Relaxed structures from a DFT study of Ru on Mo's site at the 1/2⟨111⟩ 71° mixed dislocation in Mo (Im-3m)

They can include metastable forms and reference structures, such as a clean host or a free molecule. Learned potentials proposed many of the starting structures, and made any amorphous part.

The defect in the dipole's cell (Mo608Ru), relaxed in PBEsol with the first 411 atoms held:
609
Lattice="37.2058 0 -0.4518 1.2365 31.0146 0.4354 0 0 8.1315" pbc="T T T"
Mo 25.064 1.937 -0.149
Mo 32.927 1.933 -0.083
Mo 28.993 4.07 -0.117
Mo 36.82 4.25 -0.085
Mo 21.181 4.267 -0.144
Mo 25.13 6.333 -0.12
Mo 32.86 6.316 -0.112
Mo 17.371 6.608 -0.111
Mo 28.992 8.49 -0.117
Mo 36.648 8.634 -0.127
Mo 21.357 8.67 -0.1
Mo 13.905 9.036 0.001
Mo 17.725 11.089 -0.047
Mo 14.124 13.567 0.037
Mo 17.855 15.637 0.018
Mo 10.41 11.468 0.111
Mo 10.399 15.875 0.106
Mo 6.924 9.01 0.228
Mo 6.688 13.537 0.182
Mo 22.271 30.952 0.219
Mo 3.434 6.584 0.337
Mo 3.089 11.046 0.273
Mo 30.23 30.675 0.32
Mo 3.693 2.279 0.429
Mo 7.634 4.643 0.438
Mo 38.205 30.953 0.424
Mo 7.77 0.3 0.521
Mo 15.705 0.194 0.643
Mo 11.747 2.535 0.604
Mo 19.779 2.158 0.719
Mo 15.888 4.507 0.737
Mo 11.963 6.821 0.708
Mo 27.685 1.873 0.775
Mo 35.569 2.031 0.842
Mo 31.592 4.093 0.797
Mo 23.794 4.17 0.767
Mo 27.705 6.286 0.785
Mo 35.445 6.386 0.794
Mo 19.969 6.503 0.786
Mo 31.546 8.502 0.784
Mo 23.896 8.584 0.795
Mo 16.336 8.886 0.841
Mo 20.198 10.967 0.831
Mo 16.582 13.432 0.902
Mo 5.072 28.987 0.946
Mo 9.275 9.206 1.041
Mo 12.848 11.391 0.952
Mo 9.16 13.642 1.036
Mo 12.898 15.846 0.98
Mo 16.654 17.957 0.961
Mo 9.136 18.08 1.014
Mo 5.331 20.204 1.024
Mo 12.914 20.298 0.997
Mo 16.745 22.435 0.993
Mo 9.094 22.517 1.004
Mo 5.196 24.632 0.994
Mo 12.935 24.733 1.003
Mo 16.847 26.849 1.021
Mo 9.049 26.926 0.991
Mo 12.955 29.146 1.013
Mo 5.542 11.198 1.137
Mo 5.418 15.718 1.07
Mo 20.862 28.861 1.069
Mo 24.936 30.825 1.146
Mo 6.079 6.699 1.244
Mo 1.978 8.735 1.219
Mo 2.253 4.361 1.279
Mo 32.871 30.719 1.268
Mo 2.436 0.066 1.365
Mo 6.379 2.417 1.367
Mo 36.948 28.74 1.36
Mo 10.411 0.344 1.469
Mo 10.405 4.759 1.465
Mo 18.37 0.067 1.57
Mo 22.428 2.039 1.639
Mo 14.434 2.425 1.569
Mo 30.302 1.872 1.702
Mo 26.396 4.1 1.68
Mo 34.199 4.157 1.712
Mo 18.549 4.379 1.656
Mo 30.28 6.28 1.691
Mo 22.553 6.41 1.687
Mo 14.726 6.717 1.691
Mo 26.442 8.519 1.693
Mo 34.1 8.553 1.686
Mo 18.83 8.77 1.719
Mo 22.694 10.862 1.719
Mo 15.277 11.234 1.798
Mo 19.039 13.299 1.776
Mo 19.135 17.845 1.843
Mo 11.562 9.219 1.891
Mo 11.65 13.653 1.893
Mo 7.902 15.827 1.942
Mo 15.384 15.757 1.855
Mo 11.649 18.09 1.903
Mo 15.437 20.244 1.889
Mo 7.852 20.278 1.916
Mo 19.283 22.349 1.888
Mo 3.993 22.384 1.915
Mo 11.648 22.529 1.905
Mo 7.78 24.703 1.9
Mo 15.511 24.686 1.909
Mo 3.821 26.769 1.873
Mo 19.46 26.752 1.932
Mo 11.648 26.949 1.905
Mo 7.714 29.086 1.871
Mo 15.577 29.082 1.937
Mo 7.973 11.368 1.982
Mo 4.231 13.387 2.03
Mo 4.138 17.908 1.959
Mo 23.527 28.731 1.992
Mo 0.83 6.478 2.149
Mo 4.482 8.855 2.097
Mo 0.609 10.919 2.105
Mo 27.591 30.718 2.084
Mo 1.02 2.149 2.216
Mo 4.919 4.491 2.198
Mo 8.834 6.815 2.218
Mo 35.532 30.827 2.206
Mo 5.109 0.192 2.293
Mo 9.07 2.532 2.331
Mo 13.05 0.301 2.416
Mo 17.114 2.289 2.507
Mo 13.177 4.653 2.495
Mo 25.064 1.937 2.562
Mo 32.927 1.933 2.628
Mo 28.993 4.07 2.593
Mo 36.82 4.25 2.625
Mo 21.181 4.267 2.567
Mo 25.13 6.333 2.59
Mo 32.86 6.316 2.599
Mo 17.371 6.608 2.6
Mo 28.992 8.49 2.594
Mo 36.648 8.634 2.584
Mo 21.357 8.67 2.61
Mo 13.905 9.036 2.712
Mo 17.725 11.089 2.663
Mo 14.124 13.567 2.748
Mo 17.855 15.637 2.729
Mo 2.414 28.87 2.735
Mo 10.41 11.467 2.822
Mo 10.399 15.875 2.816
Mo 6.629 18.014 2.839
Mo 14.158 18.044 2.789
Mo 17.947 20.157 2.78
Mo 10.383 20.311 2.812
Mo 6.541 22.465 2.813
Mo 14.199 22.5 2.805
Mo 18.088 24.609 2.811
Mo 10.36 24.739 2.807
Mo 6.441 26.862 2.786
Mo 14.244 26.919 2.819
Mo 10.339 29.147 2.796
Mo 6.924 9.01 2.939
Mo 6.688 13.537 2.893
Mo 18.212 28.98 2.86
Mo 22.271 30.952 2.93
Mo 3.434 6.584 3.047
Mo 3.089 11.046 2.983
Mo 30.23 30.675 3.031
Mo 3.693 2.279 3.139
Mo 7.634 4.643 3.148
Mo 38.205 30.953 3.135
Mo 7.77 0.3 3.232
Mo 11.747 2.535 3.315
Mo 15.705 0.194 3.353
Mo 19.779 2.158 3.43
Mo 15.888 4.507 3.448
Mo 11.963 6.821 3.419
Mo 27.685 1.873 3.485
Mo 31.592 4.093 3.508
Mo 23.794 4.17 3.477
Mo 27.705 6.286 3.495
Mo 35.445 6.386 3.505
Mo 19.969 6.503 3.497
Mo 31.546 8.502 3.495
Mo 23.896 8.584 3.505
Mo 20.198 10.967 3.542
Mo 35.569 2.031 3.553
Mo 16.336 8.886 3.552
Mo 16.582 13.432 3.612
Mo 12.848 11.391 3.662
Mo 9.16 13.642 3.746
Mo 12.898 15.846 3.691
Mo 16.654 17.957 3.672
Mo 9.136 18.08 3.725
Mo 5.331 20.204 3.735
Mo 12.914 20.298 3.707
Mo 16.745 22.435 3.704
Mo 9.094 22.517 3.714
Mo 5.196 24.632 3.704
Mo 12.935 24.733 3.714
Mo 16.847 26.849 3.732
Mo 9.049 26.926 3.701
Mo 5.072 28.987 3.657
Mo 12.955 29.146 3.724
Mo 9.274 9.205 3.752
Mo 5.542 11.198 3.848
Mo 5.418 15.718 3.78
Mo 20.862 28.861 3.78
Mo 1.978 8.735 3.929
Mo 24.936 30.825 3.857
Mo 2.253 4.361 3.99
Mo 6.079 6.699 3.954
Mo 32.871 30.719 3.978
Mo 2.436 0.066 4.075
Mo 6.379 2.417 4.078
Mo 36.948 28.74 4.071
Mo 10.411 0.344 4.179
Mo 10.405 4.759 4.176
Mo 18.37 0.067 4.28
Mo 22.428 2.039 4.349
Mo 14.434 2.425 4.279
Mo 30.302 1.872 4.413
Mo 26.396 4.1 4.39
Mo 34.199 4.157 4.423
Mo 18.549 4.379 4.367
Mo 30.28 6.28 4.402
Mo 22.553 6.41 4.398
Mo 14.726 6.717 4.402
Mo 26.442 8.519 4.404
Mo 34.1 8.553 4.396
Mo 18.83 8.77 4.429
Mo 22.694 10.862 4.429
Mo 15.277 11.234 4.509
Mo 19.039 13.299 4.487
Mo 11.562 9.219 4.602
Mo 11.65 13.653 4.603
Mo 15.384 15.757 4.565
Mo 19.135 17.845 4.553
Mo 11.649 18.09 4.613
Mo 15.437 20.244 4.6
Mo 7.852 20.278 4.627
Mo 19.283 22.349 4.599
Mo 3.993 22.384 4.626
Mo 11.648 22.529 4.616
Mo 7.78 24.703 4.61
Mo 15.511 24.686 4.619
Mo 3.821 26.769 4.584
Mo 19.46 26.752 4.642
Mo 11.648 26.949 4.616
Mo 7.714 29.086 4.581
Mo 15.577 29.082 4.647
Mo 7.973 11.368 4.693
Mo 4.231 13.387 4.741
Mo 7.902 15.827 4.653
Mo 4.138 17.908 4.669
Mo 23.527 28.731 4.703
Mo 4.482 8.855 4.808
Mo 0.609 10.919 4.816
Mo 27.591 30.718 4.794
Mo 1.02 2.149 4.926
Mo 4.919 4.491 4.909
Mo 0.83 6.478 4.86
Mo 8.834 6.815 4.928
Mo 35.532 30.827 4.917
Mo 5.109 0.192 5.004
Mo 9.07 2.532 5.041
Mo 13.05 0.301 5.126
Mo 17.114 2.289 5.218
Mo 13.177 4.653 5.205
Mo 25.064 1.937 5.272
Mo 32.927 1.933 5.338
Mo 28.993 4.07 5.304
Mo 36.82 4.25 5.336
Mo 21.181 4.267 5.277
Mo 25.13 6.333 5.301
Mo 32.86 6.316 5.309
Mo 17.371 6.608 5.31
Mo 28.992 8.49 5.304
Mo 36.648 8.634 5.294
Mo 21.357 8.67 5.321
Mo 13.905 9.036 5.422
Mo 17.725 11.089 5.374
Mo 17.855 15.637 5.439
Mo 2.414 28.87 5.445
Mo 10.41 11.467 5.532
Mo 14.124 13.567 5.459
Mo 10.399 15.875 5.527
Mo 14.158 18.044 5.5
Mo 17.947 20.157 5.49
Mo 10.383 20.311 5.522
Mo 6.541 22.465 5.524
Mo 14.199 22.5 5.516
Mo 18.088 24.609 5.522
Mo 10.36 24.739 5.518
Mo 6.441 26.862 5.497
Mo 14.244 26.919 5.529
Mo 10.339 29.147 5.507
Mo 6.924 9.01 5.649
Mo 6.688 13.537 5.603
Mo 6.629 18.014 5.55
Mo 18.212 28.98 5.57
Mo 22.271 30.952 5.64
Mo 3.089 11.046 5.694
Mo 30.23 30.675 5.741
Mo 3.693 2.279 5.85
Mo 3.434 6.584 5.758
Mo 38.205 30.953 5.845
Mo 7.77 0.3 5.942
Mo 7.634 4.642 5.859
Mo 11.747 2.535 6.025
Mo 15.705 0.194 6.064
Mo 19.779 2.158 6.14
Mo 11.963 6.821 6.129
Mo 27.685 1.873 6.196
Mo 31.592 4.093 6.218
Mo 23.794 4.17 6.188
Mo 15.888 4.507 6.158
Mo 27.705 6.286 6.206
Mo 35.445 6.386 6.215
Mo 19.969 6.503 6.207
Mo 31.546 8.502 6.205
Mo 23.896 8.584 6.216
Mo 35.569 2.031 6.263
Mo 16.336 8.886 6.262
Mo 20.198 10.967 6.252
Mo 16.582 13.432 6.323
Mo 12.848 11.39 6.373
Mo 12.898 15.846 6.401
Mo 16.654 17.957 6.382
Mo 9.136 18.08 6.435
Mo 5.331 20.204 6.445
Mo 12.914 20.298 6.418
Mo 16.745 22.435 6.415
Mo 9.094 22.517 6.425
Mo 5.196 24.632 6.415
Mo 12.935 24.733 6.424
Mo 16.847 26.849 6.442
Mo 9.049 26.926 6.412
Mo 5.072 28.987 6.367
Mo 12.955 29.146 6.434
Mo 9.274 9.206 6.463
Mo 9.16 13.642 6.457
Mo 5.418 15.718 6.491
Mo 20.862 28.861 6.49
Mo 1.978 8.735 6.64
Mo 5.542 11.198 6.558
Mo 24.936 30.826 6.567
Mo 2.253 4.361 6.7
Mo 6.079 6.699 6.665
Mo 32.871 30.719 6.689
Mo 2.436 0.066 6.786
Mo 6.379 2.417 6.789
Mo 36.948 28.74 6.781
Mo 10.411 0.344 6.89
Mo 10.405 4.758 6.887
Mo 18.37 0.067 6.991
Mo 14.434 2.425 6.99
Mo 30.302 1.872 7.124
Mo 22.428 2.039 7.06
Mo 26.396 4.1 7.101
Mo 34.199 4.157 7.134
Mo 18.549 4.379 7.078
Mo 30.28 6.28 7.113
Mo 22.553 6.41 7.109
Mo 14.726 6.717 7.113
Mo 26.442 8.519 7.115
Mo 34.1 8.553 7.107
Mo 18.83 8.77 7.14
Mo 22.694 10.862 7.14
Mo 15.277 11.234 7.22
Mo 19.039 13.299 7.198
Mo 11.562 9.219 7.313
Mo 11.65 13.653 7.314
Mo 15.384 15.757 7.276
Mo 19.135 17.845 7.264
Mo 11.649 18.09 7.324
Mo 15.437 20.244 7.311
Mo 7.852 20.278 7.338
Mo 19.283 22.349 7.31
Mo 3.993 22.384 7.337
Mo 11.648 22.529 7.327
Mo 7.78 24.703 7.321
Mo 15.511 24.686 7.33
Mo 3.821 26.769 7.295
Mo 11.648 26.949 7.327
Mo 7.714 29.086 7.292
Mo 7.973 11.368 7.404
Mo 7.902 15.827 7.364
Mo 4.138 17.908 7.38
Mo 19.46 26.752 7.353
Mo 23.527 28.731 7.413
Mo 15.577 29.082 7.358
Mo 4.482 8.855 7.519
Mo 0.609 10.919 7.527
Mo 4.231 13.387 7.452
Mo 27.591 30.718 7.504
Mo 1.02 2.149 7.637
Mo 4.919 4.491 7.62
Mo 0.83 6.478 7.571
Mo 8.834 6.815 7.639
Mo 35.532 30.827 7.627
Mo 5.109 0.192 7.715
Mo 13.05 0.301 7.837
Mo 9.07 2.532 7.752
Mo 17.114 2.289 7.929
Mo 13.177 4.653 7.916
Mo 14.158 18.044 8.211
Mo 17.947 20.157 8.201
Mo 10.383 20.311 8.233
Mo 6.541 22.465 8.235
Mo 14.199 22.5 8.227
Mo 18.088 24.609 8.233
Mo 10.36 24.739 8.229
Mo 6.441 26.862 8.208
Mo 14.244 26.919 8.24
Mo 2.414 28.87 8.156
Mo 10.339 29.147 8.218
Mo 6.629 18.014 8.261
Mo 18.212 28.98 8.281
Mo 36.502 13.112 -0.17
Mo 32.737 15.194 -0.154
Mo 32.788 10.742 -0.128
Mo 25.204 10.776 -0.101
Mo 28.992 12.931 -0.114
Mo 21.506 13.174 -0.054
Mo 25.258 15.265 -0.067
Mo 28.982 17.35 -0.098
Mo 21.604 17.72 0.011
Mo 25.366 19.784 -0.01
Mo 21.812 22.249 0.07
Mo 25.915 24.299 0.096
Mo 22.092 26.64 0.132
Mo 2.949 15.581 0.201
Mo 26.208 28.593 0.22
Mo 30.236 26.256 0.322
Mo 34.261 28.601 0.421
Mo 34.559 24.318 0.545
Mo 35.221 15.302 0.719
Mo 31.471 17.397 0.739
Mo 35.1 19.822 0.658
Mo 31.363 21.778 0.738
Mo 27.727 10.721 0.792
Mo 35.309 10.815 0.765
Mo 31.504 12.941 0.775
Mo 23.987 13.063 0.827
Mo 27.738 15.164 0.812
Mo 27.818 19.627 0.814
Mo 20.321 15.51 0.894
Mo 24.062 17.587 0.886
Mo 24.309 22.132 0.945
Mo 20.444 20.052 0.957
Mo 1.456 22.284 1.023
Mo 20.672 24.515 1.002
Mo 1.182 26.657 0.961
Mo 1.664 17.777 1.084
Mo 28.676 24.206 1.088
Mo 24.755 26.512 1.052
Mo 1.771 13.242 1.159
Mo 28.895 28.483 1.185
Mo 33.005 26.373 1.349
Mo 37.546 19.973 1.519
Mo 37.206 24.434 1.454
Mo 37.69 15.439 1.589
Mo 33.95 17.483 1.608
Mo 33.71 22.011 1.564
Mo 30.257 10.708 1.687
Mo 26.484 12.979 1.711
Mo 34.011 13.006 1.66
Mo 30.24 15.147 1.682
Mo 26.521 17.456 1.749
Mo 30.233 19.552 1.678
Mo 22.787 15.383 1.77
Mo 22.917 19.93 1.834
Mo 26.742 21.982 1.782
Mo 23.27 24.411 1.899
Mo 27.466 26.363 2.008
Mo 31.57 28.485 2.167
Mo 31.799 24.192 2.274
Mo 35.721 26.527 2.301
Mo 36.155 22.163 2.406
Mo 36.502 13.112 2.541
Mo 36.408 17.633 2.472
Mo 32.661 19.648 2.52
Mo 32.788 10.742 2.583
Mo 25.204 10.777 2.61
Mo 28.991 12.929 2.598
Mo 32.734 15.202 2.552
Mo 25.257 15.262 2.644
Mo 28.994 17.37 2.605
Mo 29.081 21.797 2.609
Mo 21.506 13.175 2.656
Mo 21.604 17.721 2.722
Mo 25.376 19.786 2.693
Mo 2.825 20.1 2.847
Mo 21.812 22.249 2.78
Mo 25.916 24.302 2.807
Mo 2.604 24.54 2.803
Mo 22.093 26.64 2.842
Mo 2.949 15.581 2.911
Mo 26.208 28.592 2.931
Mo 30.236 26.256 3.034
Mo 34.26 28.6 3.132
Mo 34.561 24.32 3.257
Mo 35.222 15.301 3.43
Mo 35.087 19.82 3.371
Mo 27.727 10.722 3.502
Mo 35.309 10.816 3.475
Mo 31.504 12.939 3.484
Mo 23.987 13.064 3.538
Mo 27.747 15.182 3.524
Mo 31.478 17.38 3.466
Mo 27.8 19.626 3.546
Mo 31.366 21.81 3.459
Mo 20.321 15.51 3.605
Mo 24.062 17.588 3.596
Mo 20.444 20.052 3.667
Mo 24.308 22.132 3.655
Mo 1.455 22.283 3.734
Mo 20.673 24.515 3.712
Mo 1.182 26.657 3.672
Mo 1.663 17.777 3.794
Mo 28.684 24.185 3.798
Mo 24.754 26.511 3.762
Mo 1.77 13.243 3.869
Mo 28.895 28.481 3.896
Mo 33.005 26.374 4.058
Mo 37.55 19.973 4.229
Mo 37.206 24.434 4.164
Mo 37.689 15.439 4.3
Mo 33.949 17.485 4.32
Mo 33.712 22.007 4.278
Mo 30.258 10.709 4.398
Mo 26.483 12.977 4.421
Mo 34.01 13.008 4.37
Mo 30.242 15.147 4.395
Mo 30.228 19.551 4.388
Mo 22.787 15.383 4.48
Mo 26.52 17.453 4.461
Mo 22.921 19.93 4.544
Mo 26.744 21.986 4.496
Mo 23.271 24.411 4.609
Mo 27.466 26.362 4.717
Mo 31.571 28.486 4.879
Mo 31.81 24.212 4.985
Mo 35.721 26.527 5.011
Mo 36.155 22.163 5.116
Mo 36.407 17.632 5.182
Mo 32.789 10.741 5.293
Mo 25.204 10.776 5.32
Mo 28.992 12.931 5.307
Mo 36.502 13.111 5.251
Mo 32.743 15.184 5.264
Mo 29.001 17.386 5.332
Mo 32.643 19.648 5.252
Mo 29.083 21.763 5.33
Mo 21.506 13.174 5.366
Mo 25.258 15.264 5.354
Mo 21.603 17.721 5.432
Mo 25.362 19.787 5.407
Mo 21.811 22.25 5.49
Mo 25.917 24.299 5.519
Mo 2.605 24.54 5.513
Mo 2.95 15.581 5.622
Mo 2.825 20.099 5.557
Mo 22.093 26.64 5.553
Mo 26.208 28.593 5.641
Mo 30.235 26.256 5.745
Mo 34.261 28.601 5.843
Mo 34.561 24.317 5.968
Mo 35.221 15.303 6.141
Mo 35.095 19.819 6.075
Mo 27.727 10.722 6.213
Mo 35.309 10.815 6.186
Mo 31.504 12.941 6.196
Mo 23.987 13.063 6.248
Mo 27.744 15.175 6.23
Mo 31.489 17.36 6.169
Mo 31.376 21.824 6.173
Mo 20.321 15.51 6.315
Mo 24.061 17.587 6.307
Mo 27.777 19.628 6.252
Mo 20.445 20.052 6.378
Mo 24.307 22.133 6.366
Mo 1.456 22.284 6.444
Mo 20.673 24.515 6.423
Mo 1.182 26.657 6.382
Mo 1.663 17.776 6.504
Mo 28.679 24.182 6.502
Mo 24.754 26.512 6.472
Mo 1.771 13.242 6.58
Mo 28.894 28.481 6.606
Mo 33.008 26.375 6.771
Mo 37.55 19.973 6.939
Mo 37.205 24.435 6.874
Mo 37.691 15.438 7.01
Mo 33.947 17.486 7.031
Mo 33.713 22.002 6.986
Mo 30.257 10.708 7.108
Mo 26.482 12.975 7.131
Mo 34.012 13.004 7.081
Mo 30.241 15.149 7.104
Ru 30.23 19.523 7.099
Mo 22.786 15.382 7.191
Mo 26.523 17.456 7.17
Mo 26.74 21.976 7.205
Mo 22.917 19.93 7.255
Mo 23.271 24.411 7.32
Mo 27.464 26.364 7.426
Mo 31.571 28.485 7.589
Mo 31.805 24.19 7.702
Mo 35.722 26.527 7.723
Mo 36.157 22.164 7.827
Mo 36.409 17.631 7.892
Mo 32.683 19.65 7.946
Mo 29.07 21.81 8.026
Mo 2.604 24.54 8.224
Mo 2.824 20.1 8.268
